Relaxed structures: R-3m RbErO2(0001) on I-42d AgAlSe2(103)

12 cells of RbErO2(0001) on 2 of AgAlSe2(103), with [1-100] along [010]; the film is strained by +2.1% and +0.8% in the plane and −0.8% along its normal. The learned potential PET-MAD placed the film on the substrate, for up to three pairs of terminations. DFT then relaxed up to 6 Å on each side of the interface, with the rest of the substrate held and the rest of the film rigid, and the same atoms of each slab alone.

The interface (24 Ag, 24 Al, 36 Er, 72 O, 36 Rb and 48 Se atoms), relaxed in r2SCAN+rVV10:
240
Lattice="5.9761 0 0 0 20.969 0 0 0 53.76" pbc="T T F"
Se 0.95 7.962 7.084
Se 3.938 18.447 7.084
Se 1.466 3.709 7.539
Se 4.454 14.194 7.539
Ag 2.786 9.402 7.871
Ag 5.774 19.886 7.871
Ag 2.403 6.085 8.192
Ag 5.391 16.57 8.192
Al 2.512 2.252 8.902
Al 5.5 12.737 8.902
Se 1.773 0.008 8.954
Se 4.761 10.492 8.954
Al 0.067 8.403 9.186
Al 3.055 18.887 9.186
Se 4.518 6.587 9.743
Se 1.53 17.072 9.743
Ag 0.302 4.455 9.76
Ag 3.29 14.939 9.76
Se 4.3 2.586 10.411
Se 1.312 13.071 10.411
Ag 5.898 0.482 10.821
Ag 2.91 10.967 10.821
Se 1.474 8.781 11.119
Se 4.462 19.266 11.119
Al 3.028 7.006 11.563
Al 0.04 17.491 11.563
Se 1.683 5.048 11.964
Se 4.671 15.533 11.964
Al 2.988 3.086 12.358
Al 0 13.57 12.358
Se 1.494 1.289 12.859
Se 4.482 11.774 12.859
Ag 0 9.605 13.133
Ag 2.988 20.09 13.133
Se 4.264 7.623 13.521
Se 1.276 18.107 13.521
Ag 0 5.64 13.908
Ag 2.988 16.125 13.908
Se 4.482 3.472 14.182
Se 1.494 13.956 14.182
Al 0 1.675 14.683
Al 2.988 12.16 14.683
Se 1.712 10.178 15.07
Se 4.7 20.662 15.07
Al 2.988 8.195 15.458
Al 0 18.68 15.458
Se 1.494 6.399 15.958
Se 4.482 16.883 15.958
Ag 2.988 4.23 16.233
Ag 0 14.715 16.233
Se 1.276 2.248 16.62
Se 4.264 12.732 16.62
Ag 2.988 0.265 17.008
Ag 0 10.75 17.008
Se 4.482 8.581 17.282
Se 1.494 19.066 17.282
Al 0 6.785 17.782
Al 2.988 17.27 17.782
Se 4.7 4.803 18.17
Se 1.712 15.287 18.17
Al 0 2.82 18.557
Al 2.988 13.305 18.557
Se 4.482 1.024 19.058
Se 1.494 11.508 19.058
Ag 2.988 9.34 19.332
Ag 0 19.824 19.332
Se 1.301 7.362 19.703
Se 4.299 17.838 19.71
Ag 0.091 15.922 20.292
Se 1.528 3.168 20.386
Ag 3.038 5.417 20.381
Se 4.532 13.695 20.36
Al 3.053 1.393 20.911
Al 0.005 11.832 20.881
Se 4.679 9.858 21.277
Se 1.693 20.416 21.281
Al 0.123 7.956 21.737
Al 3.074 18.523 21.672
Se 1.827 16.494 22.194
Se 4.784 6.002 22.301
Ag 3.103 14.031 22.581
Ag 0.488 3.962 22.692
Se 4.322 2.021 22.841
Se 1.173 12.29 22.9
Al 2.439 6.05 23.02
Al 5.612 16.77 22.965
Se 4.653 18.855 23.42
Ag 0.358 0.191 23.504
Se 1.669 8.267 23.522
Ag 3.421 10.45 23.517
Al 5.145 12.811 24.076
Al 2.464 2.273 24.332
Se 4.711 15.145 24.405
Se 1.929 4.518 24.87
Se 1.666 0.639 25.672
Se 4.224 11.537 25.71
Rb 4.792 1.428 27.723
Rb 4.898 4.97 27.72
Rb 4.857 8.633 27.712
Rb 1.276 11.878 27.672
Rb 4.835 18.87 27.713
Rb 4.808 15.152 27.799
O 5.881 3.189 29.625
O 5.896 6.693 29.616
O 5.884 17.136 29.627
O 5.874 20.648 29.626
O 3.02 1.433 29.75
O 3.031 4.931 29.71
O 3.024 8.447 29.708
O 5.96 10.192 29.68
O 5.955 13.636 29.703
O 3.011 15.386 29.743
O 3.024 18.901 29.73
O 2.928 11.921 29.778
Er 0.978 1.434 30.667
Er 0.992 4.934 30.673
Er 0.994 8.425 30.69
Er 0.986 15.409 30.708
Er 0.983 18.902 30.673
Er 3.951 3.189 30.798
Er 3.958 6.692 30.778
Er 3.951 10.192 30.758
Er 3.944 13.634 30.788
Er 3.95 17.146 30.796
Er 3.946 20.649 30.803
Er 0.949 11.915 30.858
O 1.926 3.189 31.847
O 1.943 6.67 31.845
O 1.921 20.65 31.849
O 4.982 1.435 31.905
O 4.983 4.941 31.895
O 4.981 8.429 31.889
O 1.957 10.149 31.908
O 4.947 11.911 31.943
O 1.952 13.676 31.923
O 4.976 15.405 31.908
O 1.932 17.168 31.857
O 4.981 18.898 31.902
Rb 2.953 1.433 33.966
Rb 5.941 3.18 33.966
Rb 2.953 4.927 33.966
Rb 5.941 6.675 33.966
Rb 2.953 8.422 33.966
Rb 5.941 10.17 33.966
Rb 2.953 11.917 33.966
Rb 5.941 13.664 33.966
Rb 2.953 15.412 33.966
Rb 5.941 17.159 33.966
Rb 2.953 18.907 33.966
Rb 5.941 20.654 33.966
O 0.963 1.432 36.06
O 3.951 3.18 36.06
O 0.963 4.927 36.06
O 3.951 6.675 36.06
O 0.963 8.422 36.06
O 3.951 10.169 36.06
O 0.963 11.917 36.06
O 3.951 13.664 36.06
O 0.963 15.412 36.06
O 3.951 17.159 36.06
O 0.963 18.907 36.06
O 3.951 20.654 36.06
Er 4.945 1.432 37.172
Er 1.957 3.18 37.172
Er 4.945 4.927 37.172
Er 1.957 6.675 37.172
Er 4.945 8.422 37.172
Er 1.957 10.169 37.172
Er 4.945 11.917 37.172
Er 1.957 13.664 37.172
Er 4.945 15.412 37.172
Er 1.957 17.159 37.172
Er 4.945 18.907 37.172
Er 1.957 20.654 37.172
O 2.95 1.432 38.284
O 5.938 3.18 38.284
O 2.95 4.927 38.284
O 5.938 6.674 38.284
O 2.95 8.422 38.284
O 5.938 10.169 38.284
O 2.95 11.917 38.284
O 5.938 13.664 38.284
O 2.95 15.412 38.284
O 5.938 17.159 38.284
O 2.95 18.906 38.284
O 5.938 20.654 38.284
Rb 0.961 1.433 40.378
Rb 3.949 3.18 40.378
Rb 0.961 4.927 40.378
Rb 3.949 6.675 40.378
Rb 0.961 8.422 40.378
Rb 3.949 10.17 40.378
Rb 0.961 11.917 40.378
Rb 3.949 13.664 40.378
Rb 0.961 15.412 40.378
Rb 3.949 17.159 40.378
Rb 0.961 18.907 40.378
Rb 3.949 20.654 40.378
O 4.901 1.429 42.425
O 4.901 4.924 42.425
O 4.901 8.419 42.425
O 4.901 11.914 42.425
O 4.901 15.409 42.425
O 4.901 18.904 42.425
O 1.982 3.177 42.475
O 1.982 6.672 42.475
O 1.982 10.167 42.475
O 1.982 13.662 42.475
O 1.982 17.156 42.475
O 1.982 20.651 42.475
Er 5.939 3.177 43.547
Er 5.939 6.672 43.547
Er 5.939 10.166 43.547
Er 5.939 13.661 43.547
Er 5.939 17.156 43.547
Er 5.939 20.651 43.547
Er 2.926 1.429 43.687
Er 2.926 4.924 43.687
Er 2.926 8.419 43.687
Er 2.926 11.914 43.687
Er 2.926 15.408 43.687
Er 2.926 18.903 43.687
O 0.89 1.43 44.674
O 0.89 4.925 44.674
O 0.89 8.42 44.674
O 0.89 11.914 44.674
O 0.89 15.409 44.674
O 0.89 18.904 44.674
O 4.001 3.177 44.783
O 4.001 6.672 44.783
O 4.001 10.167 44.783
O 4.001 13.662 44.783
O 4.001 17.157 44.783
O 4.001 20.651 44.783
Rb 5.054 1.431 46.619
Rb 5.054 4.926 46.619
Rb 5.054 8.421 46.619
Rb 5.054 11.916 46.619
Rb 5.054 15.411 46.619
Rb 5.054 18.905 46.619

The strained slab of R-3m RbErO2(0001) alone (36 Er, 72 O and 36 Rb atoms), relaxed in r2SCAN+rVV10:
144
Lattice="5.9761 0 0 0 20.969 0 0 0 32" pbc="T T F"
Rb 1.194 11.938 6.644
Rb 4.846 1.448 6.691
Rb 4.857 4.983 6.686
Rb 4.86 8.592 6.681
Rb 4.863 15.279 6.682
Rb 4.855 18.884 6.686
O 5.893 3.202 8.449
O 5.896 6.718 8.445
O 5.896 17.15 8.445
O 5.893 20.665 8.45
O 3.03 8.463 8.542
O 5.969 10.217 8.488
O 5.968 13.651 8.488
O 3.03 15.404 8.542
O 3.038 1.449 8.572
O 3.039 4.951 8.564
O 2.929 11.934 8.578
O 3.038 18.917 8.564
Er 1.005 1.449 9.542
Er 1.008 4.95 9.538
Er 1.008 18.917 9.538
Er 1.005 8.443 9.552
Er 3.956 10.211 9.61
Er 3.956 13.656 9.61
Er 1.005 15.424 9.553
Er 3.961 3.203 9.67
Er 3.964 6.707 9.66
Er 0.969 11.933 9.736
Er 3.964 17.16 9.661
Er 3.961 20.665 9.671
O 1.938 3.202 10.694
O 5.001 4.958 10.743
O 1.946 6.695 10.693
O 4.994 8.46 10.73
O 1.966 10.176 10.748
O 1.966 13.691 10.748
O 4.994 15.408 10.73
O 1.946 17.172 10.693
O 5 18.909 10.744
O 1.938 20.665 10.694
O 5.001 1.449 10.75
O 4.956 11.934 10.769
Rb 2.968 1.45 12.822
Rb 5.956 3.197 12.822
Rb 2.968 4.945 12.822
Rb 5.956 6.692 12.822
Rb 2.968 8.44 12.822
Rb 5.956 10.187 12.822
Rb 2.968 11.934 12.822
Rb 5.956 13.682 12.822
Rb 2.968 15.429 12.822
Rb 5.956 17.177 12.822
Rb 2.968 18.924 12.822
Rb 5.956 20.672 12.822
O 0.979 1.45 14.916
O 3.967 3.197 14.916
O 0.979 4.945 14.916
O 3.967 6.692 14.916
O 0.979 8.439 14.916
O 3.967 10.187 14.916
O 0.979 11.934 14.916
O 3.967 13.682 14.916
O 0.979 15.429 14.916
O 3.967 17.177 14.916
O 0.979 18.924 14.916
O 3.967 20.671 14.916
Er 4.96 1.45 16.029
Er 1.972 3.197 16.029
Er 4.96 4.945 16.029
Er 1.972 6.692 16.029
Er 4.96 8.439 16.029
Er 1.972 10.187 16.029
Er 4.96 11.934 16.029
Er 1.972 13.682 16.029
Er 4.96 15.429 16.029
Er 1.972 17.177 16.029
Er 4.96 18.924 16.029
Er 1.972 20.671 16.029
O 2.965 1.45 17.141
O 5.954 3.197 17.141
O 2.965 4.944 17.141
O 5.954 6.692 17.141
O 2.965 8.439 17.141
O 5.954 10.187 17.141
O 2.965 11.934 17.141
O 5.954 13.681 17.141
O 2.965 15.429 17.141
O 5.954 17.176 17.141
O 2.965 18.924 17.141
O 5.954 20.671 17.141
Rb 0.976 1.45 19.235
Rb 3.964 3.197 19.235
Rb 0.976 4.945 19.235
Rb 3.964 6.692 19.235
Rb 0.976 8.44 19.235
Rb 3.964 10.187 19.235
Rb 0.976 11.934 19.235
Rb 3.964 13.682 19.235
Rb 0.976 15.429 19.235
Rb 3.964 17.177 19.235
Rb 0.976 18.924 19.235
Rb 3.964 20.672 19.235
O 4.916 1.447 21.282
O 1.997 3.195 21.332
O 4.916 4.942 21.282
O 1.997 6.689 21.332
O 4.916 8.437 21.282
O 1.997 10.184 21.332
O 4.916 11.931 21.282
O 1.997 13.679 21.332
O 4.916 15.426 21.282
O 1.997 17.174 21.332
O 4.916 18.921 21.282
O 1.997 20.669 21.332
Er 5.955 3.194 22.404
Er 5.955 6.689 22.404
Er 5.955 10.184 22.404
Er 5.955 13.679 22.404
Er 5.955 17.174 22.404
Er 5.955 20.668 22.404
Er 2.941 1.447 22.544
Er 2.941 4.941 22.544
Er 2.941 8.436 22.544
Er 2.941 11.931 22.544
Er 2.941 15.426 22.544
Er 2.941 18.921 22.544
O 0.905 1.447 23.531
O 0.905 4.942 23.531
O 0.905 8.437 23.531
O 0.905 11.932 23.531
O 0.905 15.427 23.531
O 0.905 18.921 23.531
O 4.016 3.195 23.64
O 4.016 6.69 23.64
O 4.016 10.184 23.64
O 4.016 13.679 23.64
O 4.016 17.174 23.64
O 4.016 20.669 23.64
Rb 5.069 1.449 25.476
Rb 5.069 4.943 25.476
Rb 5.069 8.438 25.476
Rb 5.069 11.933 25.476
Rb 5.069 15.428 25.476
Rb 5.069 18.923 25.476

The interface (24 Ag, 24 Al, 36 Er, 72 O, 36 Rb and 48 Se atoms), relaxed in r2SCAN+rVV10:
240
Lattice="5.9761 0 0 0 20.969 0 0 0 53.76" pbc="T T F"
Se 4.338 8.94 6.869
Se 1.35 19.425 6.869
Se 4.698 5.257 7.987
Se 1.71 15.741 7.987
Al 5.397 7.537 8.235
Al 2.409 18.021 8.235
Se 4.563 1.524 9.126
Ag 3.424 9.796 9.07
Se 1.575 12.009 9.126
Ag 0.436 20.281 9.07
Al 5.64 3.574 9.3
Al 2.651 14.059 9.3
Se 1.244 7.983 9.706
Se 4.232 18.468 9.706
Ag 3.106 6.109 9.935
Ag 0.118 16.593 9.935
Se 1.685 3.844 10.427
Se 4.673 14.328 10.427
Al 3.024 1.856 10.891
Al 0.036 12.341 10.891
Se 4.653 10.432 11.311
Se 1.665 20.916 11.311
Al 0.02 8.47 11.679
Al 3.008 18.955 11.679
Se 4.483 6.664 12.165
Se 1.495 17.148 12.165
Ag 0.016 4.475 12.38
Ag 3.004 14.959 12.38
Se 4.264 2.513 12.851
Se 1.276 12.998 12.851
Ag 0 0.531 13.238
Ag 2.988 11.015 13.238
Se 1.494 8.847 13.513
Se 4.482 19.331 13.513
Al 2.988 7.05 14.013
Al 0 17.535 14.013
Se 1.712 5.068 14.4
Se 4.7 15.552 14.4
Al 2.988 3.086 14.788
Al 0 13.57 14.788
Se 1.494 1.289 15.288
Se 4.482 11.774 15.288
Ag 0 9.605 15.563
Ag 2.988 20.09 15.563
Se 4.264 7.623 15.95
Se 1.276 18.107 15.95
Ag 0 5.64 16.338
Ag 2.988 16.125 16.338
Se 4.482 3.472 16.612
Se 1.494 13.956 16.612
Al 0 1.675 17.113
Al 2.988 12.16 17.113
Se 1.712 10.178 17.5
Se 4.7 20.662 17.5
Al 2.988 8.195 17.887
Al 0 18.68 17.887
Se 1.494 6.399 18.388
Se 4.482 16.883 18.388
Ag 2.988 4.23 18.662
Ag 0 14.715 18.662
Se 1.276 2.248 19.05
Se 4.264 12.732 19.05
Ag 2.988 0.265 19.437
Ag 0 10.75 19.437
Se 4.482 8.581 19.712
Se 1.494 19.066 19.712
Al 0.013 6.767 20.212
Al 3.004 17.26 20.209
Se 4.666 4.793 20.625
Se 1.672 15.287 20.606
Al 0.019 2.817 20.998
Al 2.981 13.308 20.976
Se 4.585 0.92 21.504
Se 1.549 11.432 21.509
Ag 3.197 9.172 22.055
Ag 0.248 19.677 22.093
Se 1.169 7.364 22.214
Se 4.168 17.86 22.199
Se 1.619 3.322 22.714
Se 4.546 13.827 22.712
Ag 0.237 16.095 22.741
Ag 3.27 5.62 22.796
Al 3.107 1.502 23.332
Al 0.038 12.002 23.329
Al 5.064 7.635 23.381
Al 2.082 18.085 23.363
Se 4.888 9.969 24.076
Se 2.025 20.418 24.122
Ag 5.567 4.065 24.205
Ag 2.457 14.435 24.184
Ag 2.73 11.171 24.403
Ag 5.842 0.553 24.605
Se 4.464 6.231 25.116
Se 1.412 16.667 25.063
Se 4.12 2.171 25.33
Se 0.956 12.624 25.39
Rb 2.604 0.577 28
Rb 2.717 4.112 27.97
Rb 2.669 7.601 27.983
Rb 2.781 11.087 28.029
Rb 2.671 14.589 27.983
Rb 2.759 18.085 27.997
O 3.732 2.348 29.891
O 3.739 5.85 29.888
O 3.75 9.335 29.901
O 3.751 12.835 29.902
O 3.747 16.33 29.896
O 3.74 19.826 29.899
O 0.868 0.601 30.013
O 0.878 4.097 29.991
O 0.881 7.593 30
O 0.891 11.084 30.001
O 0.885 14.581 30.003
O 0.885 18.08 29.993
Er 4.808 0.604 30.934
Er 4.815 4.096 30.931
Er 4.819 7.59 30.935
Er 4.821 14.583 30.936
Er 4.822 18.077 30.944
Er 4.83 11.086 30.951
Er 1.801 2.353 31.063
Er 1.805 5.843 31.06
Er 1.812 9.338 31.068
Er 1.812 12.835 31.066
Er 1.81 16.331 31.062
Er 1.803 19.822 31.072
O 5.755 2.356 32.114
O 5.761 5.84 32.112
O 5.767 9.339 32.12
O 5.768 12.832 32.119
O 5.766 16.332 32.116
O 5.759 19.821 32.12
O 2.835 0.605 32.173
O 2.837 4.099 32.166
O 2.841 7.588 32.17
O 2.846 11.086 32.173
O 2.844 14.583 32.17
O 2.84 18.076 32.172
Rb 0.811 0.602 34.217
Rb 3.799 2.349 34.217
Rb 0.811 4.097 34.217
Rb 3.799 5.844 34.217
Rb 0.811 7.592 34.217
Rb 3.799 9.339 34.217
Rb 0.811 11.086 34.217
Rb 3.799 12.834 34.217
Rb 0.811 14.581 34.217
Rb 3.799 16.329 34.217
Rb 0.811 18.076 34.217
Rb 3.799 19.824 34.217
O 4.798 0.602 36.311
O 1.809 2.349 36.311
O 4.798 4.097 36.311
O 1.809 5.844 36.311
O 4.798 7.592 36.311
O 1.809 9.339 36.311
O 4.798 11.086 36.311
O 1.809 12.834 36.311
O 4.798 14.581 36.311
O 1.809 16.329 36.311
O 4.798 18.076 36.311
O 1.809 19.823 36.311
Er 2.803 0.602 37.423
Er 5.791 2.349 37.423
Er 2.803 4.097 37.423
Er 5.791 5.844 37.423
Er 2.803 7.592 37.423
Er 5.791 9.339 37.423
Er 2.803 11.086 37.423
Er 5.791 12.834 37.423
Er 2.803 14.581 37.423
Er 5.791 16.329 37.423
Er 2.803 18.076 37.423
Er 5.791 19.823 37.423
O 0.808 0.602 38.536
O 3.796 2.349 38.536
O 0.808 4.096 38.536
O 3.796 5.844 38.536
O 0.808 7.591 38.536
O 3.796 9.339 38.536
O 0.808 11.086 38.536
O 3.796 12.834 38.536
O 0.808 14.581 38.536
O 3.796 16.328 38.536
O 0.808 18.076 38.536
O 3.796 19.823 38.536
Rb 4.795 0.602 40.629
Rb 1.807 2.349 40.629
Rb 4.795 4.097 40.629
Rb 1.807 5.844 40.629
Rb 4.795 7.592 40.629
Rb 1.807 9.339 40.629
Rb 4.795 11.086 40.629
Rb 1.807 12.834 40.629
Rb 4.795 14.581 40.629
Rb 1.807 16.329 40.629
Rb 4.795 18.076 40.629
Rb 1.807 19.824 40.629
O 2.759 0.599 42.676
O 5.816 2.347 42.726
O 2.759 4.094 42.676
O 5.816 5.841 42.726
O 2.759 7.589 42.676
O 5.816 9.336 42.726
O 2.759 11.083 42.676
O 5.816 12.831 42.726
O 2.759 14.578 42.676
O 5.816 16.326 42.726
O 2.759 18.073 42.676
O 5.816 19.821 42.726
Er 3.797 2.346 43.798
Er 3.797 5.841 43.798
Er 3.797 9.336 43.798
Er 3.797 12.831 43.798
Er 3.797 16.326 43.798
Er 3.797 19.82 43.798
Er 0.784 0.599 43.938
Er 0.784 4.093 43.938
Er 0.784 7.588 43.938
Er 0.784 11.083 43.938
Er 0.784 14.578 43.938
Er 0.784 18.073 43.938
O 4.724 0.599 44.926
O 4.724 4.094 44.926
O 4.724 7.589 44.926
O 4.724 11.084 44.926
O 4.724 14.579 44.926
O 4.724 18.073 44.926
O 1.859 2.347 45.034
O 1.859 5.842 45.034
O 1.859 9.336 45.034
O 1.859 12.831 45.034
O 1.859 16.326 45.034
O 1.859 19.821 45.034
Rb 2.912 0.601 46.87
Rb 2.912 4.096 46.87
Rb 2.912 7.59 46.87
Rb 2.912 11.085 46.87
Rb 2.912 14.58 46.87
Rb 2.912 18.075 46.87
